Relaxed structures from a DFT study of interstitial H near the interface of amorphous Al2O3 on amorphous InGa3Zn2O8

They can include metastable forms and reference structures, such as a clean host or a free molecule. Learned potentials proposed many of the starting structures, and made any amorphous part.

A periodic cell (Al104Ga60HIn20O316Zn40, charge +1), relaxed in HSE06:
541
Lattice="11 11 0 -11 11 0 0 0 25.3497" pbc="T T T"
Ga -2.633 3.967 0.216
O -3.148 9.37 0.211
O 7.871 9.354 0.217
O 0.283 9.922 0.275
Ga -2.668 14.939 0.271
O 0.27 20.89 0.276
In 2.515 3.911 0.412
In 2.534 14.888 0.393
O -5.427 7.19 0.604
Zn -3.517 11.3 0.637
O 5.615 7.191 0.707
Zn 7.543 11.3 0.7
Zn -7.439 11.702 0.678
Zn 3.61 11.674 0.685
Ga -1.423 9.103 0.923
Ga -5.469 16.25 0.95
Ga 5.537 16.238 0.931
Ga -1.418 20.075 0.924
Ga 3.432 7.344 0.986
Ga 3.458 18.336 0.957
O -2.061 5.521 1.129
O 3.677 5.476 1.118
O -2.046 16.499 1.115
O 3.682 16.464 1.098
In -0.028 6.201 1.23
O 1.506 7.725 1.173
O -5.209 14.2 1.198
O 5.807 14.188 1.183
In -0.007 17.199 1.244
O 1.531 18.721 1.156
O -2.037 2.882 1.593
O -2.001 13.866 1.613
O 0.32 0.993 1.732
Zn -0.087 2.882 1.655
O -7.723 10.127 1.736
O 3.281 10.117 1.749
O 0.353 12.015 1.747
O -8.046 13.318 1.678
O 2.99 13.306 1.67
Zn -0.055 13.898 1.672
Zn -9.564 9.689 1.885
Zn 1.436 9.694 1.893
O 8.976 10.532 2.142
O -2.018 10.553 2.129
O 6.281 11.349 2.187
O -4.717 11.365 2.18
O 0.731 4.487 2.335
O -1.126 7.813 2.321
O 0.757 15.497 2.337
O -1.12 18.789 2.326
Ga -4.955 13.105 2.615
Ga 6.051 13.096 2.603
O -7.052 7.822 2.726
O -5.016 5.538 2.756
Zn -2.695 6.432 2.761
O 3.932 7.817 2.753
O -5.011 16.517 2.783
Zn -2.7 17.393 2.766
O -3.764 8.022 3.047
O 7.255 7.993 3.102
Ga -0.718 11.398 3.131
Ga 10.284 11.378 3.137
Zn -2.337 3.682 3.278
Ga -5.383 7.306 3.331
Ga 5.615 7.294 3.321
Zn -2.284 14.635 3.324
Ga -7.147 9.896 3.445
Ga 3.851 9.879 3.46
In -3.708 10.024 3.45
In 7.287 10.002 3.47
Ga -8.179 13.03 3.463
Ga 2.836 13.024 3.453
O 0.373 9.857 3.591
O 0.373 20.837 3.591
O 4.662 13.548 3.846
O 0.947 6.742 3.879
O -3.724 13.439 3.946
O 7.28 13.435 3.937
O -6.35 13.547 3.857
Zn -6.223 15.586 3.915
Zn 4.786 15.582 3.887
O 0.954 17.741 3.877
Ga -0.289 8.094 3.954
Ga -0.292 19.081 3.968
Ga 1.253 4.831 4.07
O -8.139 11.364 4.134
O 2.879 11.365 4.141
Ga 1.275 15.833 4.075
O -0.998 1.826 4.286
O -2.327 5.253 4.295
Zn 2.801 7.14 4.296
O -1.007 12.857 4.282
O -2.305 16.232 4.308
Zn 2.812 18.147 4.257
O 5.423 9.742 4.385
O -5.576 9.759 4.372
O 1.75 2.965 4.576
O 1.77 13.968 4.567
O 3.115 16.227 4.646
O 3.095 5.214 4.659
O -2.378 10.679 4.944
O -8.034 8.918 4.995
O 2.957 8.921 5.015
O 8.62 10.66 4.956
O -5.845 7.225 5.145
O 5.136 7.208 5.146
Zn -9.398 10.327 5.117
Zn 1.604 10.348 5.116
Ga -2.706 12.514 5.227
Ga 8.306 12.508 5.211
O -0.98 8.029 5.62
Ga -5.53 13.454 5.566
Ga 5.486 13.453 5.553
O -5.098 15.258 5.625
O 5.903 15.262 5.6
O -0.942 19.025 5.657
O 0.511 4.71 5.809
O 0.533 15.71 5.815
Zn -0.311 2.922 5.863
Zn -0.313 13.932 5.881
Ga 4.613 8.836 5.965
Ga -6.381 8.858 5.952
O -4.367 12.159 6.125
O 6.644 12.154 6.12
In -3.203 4.987 6.201
In -3.197 15.98 6.215
Zn 4.804 5.861 6.427
Zn 4.799 16.858 6.398
O -2.256 2.859 6.489
In 2.427 3.878 6.513
O -2.251 13.854 6.51
In 2.445 14.856 6.508
Zn -0.262 6.348 6.581
Zn -0.236 17.332 6.614
In -1.899 9.573 6.697
In 9.111 9.563 6.714
O 0.589 10.307 6.702
O -6.971 13.444 6.733
O 4.052 13.439 6.728
O 0.61 21.29 6.721
O -6.468 10.448 6.979
O 4.549 10.422 6.986
O -3.918 9.177 7.224
O 7.101 9.16 7.252
Ga -4.698 10.821 7.394
Ga 6.314 10.806 7.381
O 0.945 2.494 7.455
O -1.823 5.729 7.461
O 1.326 7.07 7.462
O 0.958 13.497 7.456
O -1.808 16.717 7.471
O -4.698 6.004 7.641
O 1.306 18.057 7.571
O 3.616 5.088 7.736
Zn -9.499 11.635 7.748
O 3.622 16.083 7.717
O -4.689 17.001 7.66
O -6.78 8.049 7.751
O 4.231 8.03 7.777
Ga 0.859 8.761 7.777
Zn 1.485 11.62 7.771
Ga 0.852 19.762 7.825
O -2.156 11.26 8.098
O 8.85 11.258 8.077
O -0.894 8.832 8.439
Ga -6.576 12.921 8.442
Ga 4.438 12.911 8.44
In -2.958 13.227 8.507
In 8.029 13.209 8.468
O -0.894 19.888 8.525
Ga -7.141 9.781 8.648
Zn 2.87 6.703 8.685
Ga 3.867 9.764 8.658
O -4.888 12.177 8.704
O 6.117 12.153 8.7
Zn 2.912 17.701 8.707
In -4.84 7.818 8.761
In 6.188 7.805 8.798
O 2.047 9.492 8.925
O -7.87 11.732 8.883
O 3.147 11.718 8.864
Ga 5.44 15.828 8.937
O -8.942 9.48 8.958
Ga -5.544 15.823 8.959
O -3.887 3.983 9.059
O -3.867 14.998 9.086
Ga 0.356 2.738 9.232
Zn -2.223 5.111 9.225
Ga 0.379 13.767 9.229
Zn -2.208 16.162 9.253
O -1.37 3.206 9.519
O -5.527 9.707 9.611
O 5.481 9.681 9.636
O -1.342 14.235 9.552
O 4.481 14.292 9.642
O 0.243 0.867 9.698
O 0.263 11.884 9.688
O -6.521 14.293 9.652
Ga 9.587 10.919 9.781
Ga -1.408 10.967 9.8
O 1.606 3.944 9.857
O -6.165 6.296 9.935
Ga -1.528 7.901 9.877
O 1.609 14.972 9.878
O 4.876 6.289 9.973
O -3.245 7.307 9.962
O -3.191 18.232 9.978
Ga -1.492 18.907 9.968
O -0.938 6.24 10.324
Zn -9.107 11.024 10.35
Zn 1.936 11.038 10.352
O -0.858 17.255 10.391
O 2.133 6.893 10.633
Zn 6.289 11.235 10.569
Zn -4.717 11.263 10.559
O -2.774 12.036 10.583
O 8.21 11.992 10.561
Ga 3.082 3.349 10.843
Ga 3.09 14.343 10.835
O 2.284 17.903 10.79
O -1.228 9.466 10.95
O -1.237 20.476 11.028
In 0.719 5.417 11.151
O 2.986 9.794 11.344
In 0.791 16.427 11.263
O -8.049 9.836 11.382
O 2.461 12.736 11.498
O -8.57 12.763 11.555
In -1.9 2.582 11.666
Zn -3.278 6.304 11.714
In -1.821 13.627 11.685
Ga 4.265 17.42 11.725
Ga 4.433 6.349 11.769
Zn -3.174 17.259 11.789
Ga 2.206 8.271 11.89
O -0.073 3.545 11.974
Ga 2.214 19.338 12.032
O -2.826 4.47 12.148
O 3.607 4.635 12.065
O -5.636 11.982 12.109
O 5.333 12.021 12.08
O -0.037 14.629 12.099
O 3.535 15.66 12.056
O -2.885 15.379 12.198
O -5.036 6.906 12.384
O 6.072 6.883 12.43
Zn 3.705 11.124 12.542
Zn -7.361 11.245 12.493
Ga -1.167 9.055 12.783
O -0.649 12.102 12.77
Ga 1.131 12.533 12.799
O -0.715 1.089 12.853
Ga 1.068 1.535 12.862
O -2.595 7.879 12.926
Ga -1.166 20.089 12.882
O 3.493 7.453 12.981
O 0.613 8.296 12.952
O -2.506 18.811 12.988
O 0.61 19.331 13.042
O 3.48 18.508 13.114
O 0.621 5.633 13.264
Ga 6.182 12.873 13.43
O 0.746 16.663 13.374
Ga -4.353 8.216 13.504
O 1.999 11.05 13.528
Ga 6.736 8.215 13.563
O -9.017 11.097 13.584
Ga -4.755 12.628 13.566
O 8.025 13.125 13.614
Al 0.033 4.054 13.682
O -2.93 12.976 13.733
O 5.991 14.68 13.725
Al -3.187 4.111 13.839
O 6.556 10.008 13.797
O -4.986 14.461 13.849
Zn -6.813 15.085 13.786
Zn 4.139 15.211 13.79
O -4.674 9.983 13.887
Al -3.196 14.996 13.896
Al 0.168 15.081 13.873
O 1.392 13.803 14.033
O 1.268 2.87 14.074
Al 0.714 7.045 14.25
O -1.288 10.028 14.331
Al 0.741 18.089 14.347
O 9.703 10.012 14.47
Ga -1.441 11.954 14.532
O -1.469 4.054 14.601
Ga 9.444 11.941 14.598
O -1.464 14.997 14.608
O -3.505 5.643 14.796
Al 3.756 7.475 14.821
O -3.519 16.54 14.824
O 4.22 5.677 15.02
Al -7.218 7.601 14.986
O -7.393 9.503 14.969
O 5.779 7.581 15.107
O 3.385 9.276 15.099
Al -5.835 10.379 15.12
O -5.768 12.183 15.113
O 5.527 12.359 15.131
O 4.204 16.758 15.094
O 2.098 6.775 15.25
O -5.219 7.649 15.151
Al -8.896 10.492 15.228
Al 2.051 10.48 15.168
O -0.67 7.314 15.273
Al 6.481 10.831 15.324
O 2.114 17.905 15.391
O -0.665 18.252 15.364
O 3.277 3.429 15.517
O 3.333 14.458 15.516
H -3.271 10.68 15.643
Al -5.109 5.814 15.662
Al -2.211 6.517 15.733
Al -5.126 16.752 15.665
Al -2.233 17.454 15.743
Al 1.448 2.54 15.848
Al 1.537 13.531 15.809
O -0.454 1.919 15.897
Al 2.56 5.122 15.882
Al -1.029 9.049 15.853
O 8.069 11.384 15.907
O -0.389 12.909 15.857
O 0.863 15.311 15.861
Al 2.555 16.157 15.86
O 0.675 9.699 16.036
O 2.355 11.972 16.046
Al -1.034 19.968 15.96
O 0.746 20.605 16.011
O 0.849 4.294 16.12
O -2.675 8.26 16.102
O -2.598 11.21 16.08
O -8.702 12.007 16.074
O -2.724 19.179 16.092
Al -6.244 13.654 16.17
Al 4.832 13.716 16.173
Al -1.122 3.594 16.394
Al -1.155 14.526 16.381
O 5.767 9.786 16.524
O -5.178 15.07 16.521
O 5.862 15.151 16.505
Al 6.606 8.185 16.741
Al -4.323 8.269 16.745
Al 4.102 9.339 16.736
O -5.337 9.773 16.683
O -1.961 5.205 16.927
O -2.856 13.799 16.942
O -1.979 16.134 16.945
O -2.842 2.883 16.951
O 4.112 7.63 17.013
O -6.991 7.682 17.094
O -4.248 6.42 17.185
O -4.274 17.335 17.193
Al -3.608 4.423 17.364
Al -3.642 15.354 17.373
Al 8.042 12.222 17.47
O 2.696 5.312 17.622
O -8.102 10.212 17.553
O 2.942 10.196 17.619
Al -2.959 12.165 17.565
O 2.631 16.262 17.613
Al -6.694 9.282 17.708
O -6.618 12.916 17.69
O 4.402 12.959 17.668
O 1.603 2.552 17.824
Al 1.184 9.627 17.778
O 1.638 13.575 17.768
Al 1.166 20.621 17.753
Al -8.274 12.047 17.926
Al 2.779 12.027 17.908
Al 2.825 17.915 18.148
O -0.761 20.12 18.065
O -0.63 3.485 18.225
Al 1.243 4.364 18.242
Al 2.948 6.977 18.158
O 1.495 7.963 18.219
O -0.686 9.142 18.186
O -0.581 14.471 18.188
O 6.623 11.606 18.325
Al 1.248 15.323 18.336
O 1.443 18.979 18.298
O -4.367 11.574 18.418
O -4.092 8.541 18.508
O 6.91 8.505 18.466
O 9.436 11.833 18.483
O -1.514 11.863 18.529
Al 0.043 12.812 18.543
Al -0.006 1.826 18.556
O 0.199 5.762 18.576
O -10.055 11.2 18.584
O 1.007 11.227 18.59
O 0.198 16.741 18.571
Al -3.658 6.827 18.94
Al -1.459 16.052 18.934
Al -3.693 17.804 18.933
Al -1.438 5.083 18.96
Al -0.155 7.464 18.962
Al -0.203 18.432 18.974
O -3.41 4.802 19.081
O -1.92 6.885 19.093
O -3.41 15.721 19.092
O -1.944 17.846 19.078
Al -5.78 12.518 19.233
Al 5.235 12.545 19.207
Al 9.544 10.264 19.325
Al 6.466 10.044 19.372
Al -1.386 10.3 19.38
O -6.314 9.341 19.458
O 4.814 9.344 19.645
Al -4.488 9.992 19.581
O -7.563 11.91 19.667
O 3.499 11.928 19.662
O 3.549 6.805 19.787
O 3.533 17.788 19.756
O 1.933 4.27 20.042
O -4.954 6.434 20.104
O 6.037 6.393 20.095
O 6.073 13.898 20.125
O 1.952 15.266 20.072
O 8.053 10.063 20.206
O -4.937 13.822 20.199
O 0.538 1.89 20.266
O -2.867 10.218 20.271
O 0.595 12.913 20.251
Al -9.936 11.15 20.47
Al 1.122 11.168 20.486
Al -4.784 15.639 20.534
Al 6.244 15.682 20.518
Al -6.038 7.79 20.578
Al 4.994 7.812 20.63
O -8.816 9.74 20.587
O 2.213 9.751 20.602
O -5.325 11.37 20.634
O 5.811 11.453 20.618
O -1.134 4.724 20.68
O 0.289 7.51 20.678
Al -7.145 10.493 20.721
Al 3.89 10.465 20.677
O -1.115 15.713 20.664
O 0.243 18.469 20.698
Al 3.013 5.486 20.802
O -0.416 10.349 20.806
Al 3.033 16.484 20.819
O -0.474 21.298 20.757
Al 1.368 3.062 21.217
O -4.658 8.809 21.238
Al 1.423 14.033 21.251
O 4.438 4.571 21.373
O 4.458 15.578 21.363
Al 0.136 5.845 21.53
Al 1.821 8.16 21.535
Al 6.675 12.802 21.471
Al 0.148 16.803 21.548
Al 1.797 19.159 21.519
O 6.35 8.557 21.587
Al -4.328 12.695 21.573
O -7.281 8.274 21.824
O 1.894 6.252 21.927
O 3.685 8.208 21.884
Al 7.702 9.544 21.868
Al -3.291 9.675 21.907
O 1.915 17.278 21.924
O -3.716 4.865 22.017
O 8.35 13.331 21.974
O -2.653 13.384 21.965
O -3.739 15.883 22.035
Al -2.03 4.198 22.138
Al -2.063 15.236 22.095
O -8.269 13.462 22.248
O -9.931 11.383 22.269
O 1.126 11.44 22.283
O 2.797 13.453 22.253
O 0.47 3.987 22.388
O 0.538 15.002 22.393
O 4.021 10.935 22.481
O -7.056 10.953 22.518
Al -0.268 10.236 22.609
Al 4.246 14.38 22.649
Al -0.298 21.159 22.58
O -1.829 9.128 22.745
Al -6.803 14.374 22.655
O -1.812 20.017 22.697
O -1.113 6.08 22.764
O 7.202 11.077 22.832
O -3.926 11.151 22.765
O 5.727 13.441 22.837
O -1.134 16.949 22.817
O -5.32 13.436 22.865
O 0.897 8.856 23.04
Al -8.487 11.85 23.049
O 0.901 19.817 23.026
Al 2.6 11.831 23.051
O -5.876 6.451 23.251
Al -4.33 5.777 23.41
O 5.062 6.387 23.431
Al -6.713 7.931 23.442
Al -4.366 16.776 23.435
Al -1.654 7.518 23.53
Al 4.288 7.916 23.481
Al 5.477 10.802 23.515
Al -5.571 10.854 23.515
Al 8.517 12.331 23.454
Al -1.672 18.444 23.546
Al -2.227 12.762 23.578
O -1.69 3.811 23.938
O 10.014 11.449 23.868
O -0.919 11.586 23.903
O -1.658 14.606 23.93
O -3.345 7.153 23.962
O -5.495 9.15 24.02
O -3.346 18.106 24.023
Al 0.076 3.978 24.064
O 5.471 9.142 24.13
Al 0.111 14.997 24.063
O -6.911 14.474 24.42
O 4.132 14.495 24.405
O -8.028 8.03 24.6
O 2.962 8.044 24.638
O -8.875 11.57 24.702
O 2.178 11.572 24.703
O -4.306 4.622 24.813
Al 1.128 8.416 24.78
Al -5.251 13.595 24.77
Al 5.779 13.578 24.759
O -4.298 15.598 24.825
Al 1.13 19.392 24.77
O -5.82 11.854 24.941
O 5.18 11.856 24.895
O -3.424 12.949 24.877
O 7.587 12.894 24.854
O 0.963 5.154 25.011
O -0.665 7.738 24.988
Al -4.345 8.209 25.01
O 0.974 16.183 25.003
O -0.652 18.697 24.976
O 0.526 2.595 25.062
Al 6.657 8.191 25.052
O 0.614 13.636 25.08
Al 0.414 0.752 25.222
Al 0.479 11.779 25.242
